Relaxed structures: R-3m CuCrO2(1-102) on P42/mnm MgH2(100)

3 cells of CuCrO2(1-102) on 4 of MgH2(100), with [1-10-1] along [001]; the film is strained by +0.3% and +0.2% in the plane and −0.1% along its normal. The learned potential PET-MAD placed the film on the substrate, for up to three pairs of terminations. DFT then relaxed up to 6 Å on each side of the interface, with the rest of the substrate held and the rest of the film rigid, and the same atoms of each slab alone.

The interface (24 Cr, 24 Cu, 72 H, 36 Mg and 48 O atoms), relaxed in r2SCAN+rVV10:
204
Lattice="5.9754 0 0 0 8.9351 0 0 0 53.76" pbc="T T F"
H 1.49 0.658 7.455
H 4.478 0.658 7.455
H 1.49 5.125 7.455
H 4.478 5.125 7.455
Mg 2.985 0.104 8.422
Mg 5.973 0.104 8.422
Mg 2.985 4.572 8.422
Mg 5.973 4.572 8.422
H 1.492 3.487 9.255
H 4.479 3.487 9.255
H 1.492 7.955 9.255
H 4.479 7.955 9.255
H 0 1.291 9.883
H 2.988 1.291 9.883
H 0 5.758 9.883
H 2.988 5.758 9.883
Mg 1.496 2.234 10.694
Mg 4.483 2.234 10.694
Mg 1.496 6.702 10.694
Mg 4.483 6.702 10.694
H 0.002 3.107 11.564
H 2.989 3.107 11.564
H 0.002 7.575 11.564
H 2.989 7.575 11.564
H 1.495 0.877 12.064
H 4.482 0.877 12.064
H 1.495 5.345 12.064
H 4.482 5.345 12.064
Mg 0 0 12.915
Mg 2.988 0 12.915
Mg 0 4.468 12.915
Mg 2.988 4.468 12.915
H 1.494 3.596 13.787
H 4.481 3.596 13.787
H 1.494 8.063 13.787
H 4.481 8.063 13.787
H 0 1.362 14.277
H 2.988 1.362 14.277
H 0 5.829 14.277
H 2.988 5.829 14.277
Mg 1.494 2.234 15.149
Mg 4.481 2.234 15.149
Mg 1.494 6.701 15.149
Mg 4.481 6.701 15.149
H 0 3.106 16.021
H 2.988 3.106 16.021
H 0 7.573 16.021
H 2.988 7.573 16.021
H 1.494 0.872 16.51
H 4.481 0.872 16.51
H 1.494 5.34 16.51
H 4.481 5.34 16.51
Mg 0 0 17.382
Mg 2.988 0 17.382
Mg 0 4.468 17.382
Mg 2.988 4.468 17.382
H 1.494 3.596 18.255
H 4.481 3.596 18.255
H 1.494 8.063 18.255
H 4.481 8.063 18.255
H 0 1.362 18.744
H 2.988 1.362 18.744
H 0 5.829 18.744
H 2.988 5.829 18.744
Mg 1.494 2.234 19.616
Mg 4.481 2.234 19.616
Mg 1.494 6.701 19.616
Mg 4.481 6.701 19.616
H 0 3.106 20.488
H 2.988 3.106 20.488
H 0 7.573 20.488
H 2.988 7.573 20.488
H 1.494 0.872 20.978
H 4.481 0.872 20.978
H 1.494 5.34 20.978
H 4.481 5.34 20.978
Mg 0.002 0.018 21.842
Mg 2.989 4.437 21.846
Mg 5.973 4.445 21.844
Mg 2.985 0.017 21.851
H 1.492 8.056 22.627
H 4.485 8.081 22.649
H 4.49 3.545 22.747
H 1.483 3.561 22.748
H 5.964 5.873 23.077
H 3.005 5.798 23.157
H 0.011 1.318 23.327
H 2.968 1.304 23.336
Mg 1.474 6.69 23.929
Mg 4.509 6.736 23.96
Mg 1.475 2.243 24.199
Mg 4.491 2.23 24.203
H 2.96 7.631 24.677
H 0.037 7.681 24.77
H 2.972 3.138 24.958
H 0.007 3.129 25.122
H 1.416 5.424 25.294
H 4.595 5.444 25.291
H 4.459 0.914 25.642
H 1.514 0.918 25.843
Mg 3.02 4.724 25.97
Mg 3.001 8.672 26.205
Mg 5.89 8.65 26.375
Mg 5.89 4.497 26.613
H 4.339 7.652 26.903
H 1.677 7.537 26.969
H 4.17 4.037 27.215
H 1.79 4.255 27.182
O 0.174 5.86 28.197
O 0.141 0.053 28.297
O 0.2 2.985 28.28
Cr 1.319 7.418 28.698
Cr 1.289 1.523 28.848
Cu 4.396 2.991 28.824
Cr 1.404 4.44 28.818
Cu 4.373 0.008 28.924
Cu 4.42 5.956 28.871
O 2.603 5.979 29.242
O 2.548 8.93 29.204
O 2.601 2.935 29.301
O 0.88 7.426 30.648
O 0.874 1.477 30.707
O 0.888 4.459 30.727
Cu 5.058 1.488 31.143
Cu 5.081 7.423 31.149
Cr 2.103 2.973 31.205
Cu 5.083 4.46 31.183
Cr 2.102 5.952 31.17
Cr 2.095 8.912 31.164
O 3.302 1.467 31.684
O 3.315 4.46 31.685
O 3.314 7.439 31.676
O 1.603 2.968 33.113
O 1.604 5.951 33.094
O 1.602 8.922 33.084
Cr 2.821 1.484 33.6
Cu 5.809 2.969 33.6
Cr 2.821 4.462 33.6
Cu 5.809 5.948 33.6
Cr 2.821 7.441 33.6
Cu 5.809 8.926 33.6
O 4.027 2.93 34.106
O 4.027 5.909 34.106
O 4.027 8.887 34.106
O 2.314 1.523 35.523
O 2.314 4.502 35.523
O 2.314 7.48 35.523
Cu 0.532 1.48 36.03
Cr 3.519 2.973 36.03
Cu 0.532 4.458 36.03
Cr 3.519 5.951 36.03
Cu 0.532 7.437 36.03
Cr 3.519 8.93 36.03
O 4.725 1.441 36.536
O 4.725 4.42 36.536
O 4.725 7.398 36.536
O 3.012 0.034 37.954
O 3.012 3.012 37.954
O 3.012 5.991 37.954
Cr 4.217 1.484 38.46
Cu 1.23 2.969 38.461
Cr 4.217 4.462 38.46
Cu 1.23 5.948 38.461
Cr 4.217 7.441 38.46
Cu 1.23 8.926 38.461
O 5.423 2.93 38.967
O 5.423 5.909 38.967
O 5.423 8.887 38.967
O 3.711 1.523 40.384
O 3.711 4.502 40.384
O 3.711 7.48 40.384
Cu 1.928 1.48 40.891
Cr 4.916 2.973 40.89
Cu 1.928 4.458 40.891
Cr 4.916 5.951 40.89
Cu 1.928 7.437 40.891
Cr 4.916 8.93 40.89
O 0.146 1.441 41.397
O 0.146 4.42 41.397
O 0.146 7.398 41.397
O 4.458 2.953 42.819
O 4.458 5.932 42.819
O 4.458 8.91 42.819
Cr 5.645 1.462 43.343
Cu 2.681 2.953 43.29
Cr 5.645 4.44 43.343
Cu 2.681 5.931 43.29
Cr 5.645 7.418 43.343
Cu 2.681 8.909 43.29
O 0.901 2.95 43.775
O 0.901 5.928 43.775
O 0.901 8.906 43.775
O 5.264 1.463 45.324
O 5.264 4.442 45.324
O 5.264 7.42 45.324
Cu 3.435 1.46 45.705
Cr 0.654 2.944 45.691
Cu 3.435 4.439 45.705
Cr 0.654 5.922 45.691
Cu 3.435 7.417 45.705
Cr 0.654 8.9 45.691
O 1.664 1.455 46.271
O 1.664 4.433 46.271
O 1.664 7.411 46.271

The strained slab of R-3m CuCrO2(1-102) alone (24 Cr, 24 Cu and 48 O atoms), relaxed in r2SCAN+rVV10:
96
Lattice="5.9754 0 0 0 8.9351 0 0 0 32" pbc="T T F"
O 0.104 2.964 7.084
O 0.104 5.942 7.084
O 0.104 8.921 7.084
Cr 1.199 1.476 7.584
Cu 4.337 2.966 7.616
Cr 1.199 4.454 7.584
Cu 4.337 5.944 7.616
Cr 1.199 7.432 7.584
Cu 4.337 8.922 7.616
O 2.525 2.967 7.968
O 2.525 5.946 7.968
O 2.525 8.924 7.968
O 0.884 1.475 9.471
O 0.884 4.453 9.471
O 0.884 7.432 9.471
Cu 5.075 1.474 9.922
Cr 2.114 2.964 9.922
Cu 5.075 4.453 9.922
Cr 2.114 5.942 9.922
Cu 5.075 7.431 9.922
Cr 2.114 8.921 9.922
O 3.316 1.474 10.433
O 3.316 4.452 10.433
O 3.316 7.431 10.433
O 1.628 2.963 11.851
O 1.628 5.941 11.851
O 1.628 8.92 11.851
Cr 2.845 1.477 12.36
Cu 5.833 2.963 12.36
Cr 2.845 4.456 12.36
Cu 5.833 5.941 12.36
Cr 2.845 7.434 12.36
Cu 5.833 8.919 12.36
O 4.051 2.924 12.866
O 4.051 5.902 12.866
O 4.051 8.881 12.866
O 2.338 1.517 14.283
O 2.338 4.495 14.283
O 2.338 7.473 14.283
Cu 0.556 1.474 14.79
Cr 3.544 2.966 14.79
Cu 0.556 4.452 14.79
Cr 3.544 5.945 14.79
Cu 0.556 7.43 14.79
Cr 3.544 8.923 14.79
O 4.749 1.435 15.296
O 4.749 4.413 15.296
O 4.749 7.392 15.296
O 3.037 0.027 16.713
O 3.037 3.006 16.713
O 3.037 5.984 16.713
Cr 4.242 1.477 17.22
Cu 1.254 2.963 17.22
Cr 4.242 4.456 17.22
Cu 1.254 5.941 17.22
Cr 4.242 7.434 17.22
Cu 1.254 8.919 17.22
O 5.447 2.924 17.726
O 5.447 5.902 17.726
O 5.447 8.881 17.726
O 3.735 1.517 19.144
O 3.735 4.495 19.144
O 3.735 7.473 19.144
Cu 1.953 1.474 19.651
Cr 4.94 2.966 19.65
Cu 1.953 4.452 19.651
Cr 4.94 5.945 19.65
Cu 1.953 7.43 19.651
Cr 4.94 8.923 19.65
O 0.17 1.435 20.157
O 0.17 4.413 20.157
O 0.17 7.392 20.157
O 4.482 2.947 21.579
O 4.482 5.925 21.579
O 4.482 8.903 21.579
Cr 5.67 1.455 22.103
Cu 2.706 2.946 22.05
Cr 5.67 4.433 22.103
Cu 2.706 5.925 22.05
Cr 5.67 7.412 22.103
Cu 2.706 8.903 22.05
O 0.925 2.943 22.534
O 0.925 5.921 22.534
O 0.925 8.9 22.534
O 5.289 1.457 24.084
O 5.289 4.435 24.084
O 5.289 7.414 24.084
Cu 3.459 1.454 24.465
Cr 0.679 2.937 24.451
Cu 3.459 4.432 24.465
Cr 0.679 5.916 24.451
Cu 3.459 7.411 24.465
Cr 0.679 8.894 24.451
O 1.689 1.448 25.031
O 1.689 4.426 25.031
O 1.689 7.405 25.031
